Relaxed structures from a DFT study of gaseous COCl2; name: carbonyl chloride

They can include metastable forms and fragments. An ion may have rearranged or come apart. Learned potentials proposed many of the starting structures.

The neutral form of COCl2 (1 C, 2 Cl and 1 O atoms, singlet), relaxed in ωB97X-D3(BJ):
4
pbc="F F F"
C 0.054 -0.116 -0.143
O 0.386 -0.826 -1.018
Cl -0.014 1.614 -0.269
Cl -0.427 -0.672 1.43

The cation of COCl2 (1 C, 2 Cl and 1 O atoms, charge +1, doublet), relaxed in ωB97X-D3(BJ):
4
pbc="F F F"
C -0.045 -0.05 0
O -0.877 -0.975 -0.003
Cl -0.471 1.354 -0.753
Cl 1.394 -0.329 0.756

The anion of COCl2 (1 C, 2 Cl and 1 O atoms, charge -1, doublet), relaxed in ωB97X-D3(BJ):
4
pbc="F F F"
C -0.34 -0.071 -0.181
O -0.444 -0.742 -1.117
Cl 0.651 1.837 -0.408
Cl 0.134 -1.024 1.705
